Relaxed surfaces of BaRuRhGe2 (I-4m2)

Miller indices refer to the conventional cell with roughly a = 4.3 Å, c = 11.5 Å. A slab's termination, or an adsorbate's site, needn't be the most stable one. Unless it was free, the lattice is the bulk crystal's, which may come from another functional.

A (001) slab with H added as an adsorbate (Ba4Ge8HRh4Ru4), relaxed in r2SCAN with the first 11 atoms held:
21
Lattice="6.0679 0 0 0 6.0679 0 0 0 27.285" pbc="T T F"
Ba 0 0 7.023
Ge 3.034 0 8.443
Ge 0 3.034 8.443
Ru 1.54 1.54 9.605
Rh 4.527 1.541 9.601
Rh 1.541 4.527 9.601
Ru 4.528 4.528 9.605
Ge 0 0 10.674
Ge 3.034 3.034 10.808
Ba 3.034 0 12.393
Ba 0 3.034 12.393
Ge 6.049 0 13.99
Ge 3.033 3.029 14.116
Ru 4.565 1.508 15.219
Rh 4.555 4.565 15.21
Rh 1.488 1.486 15.278
Ru 1.478 4.588 15.28
H 1.128 6.063 16.198
Ge 6.037 3.045 16.431
Ge 3.167 0.004 16.498
Ba 3.016 3.045 17.861
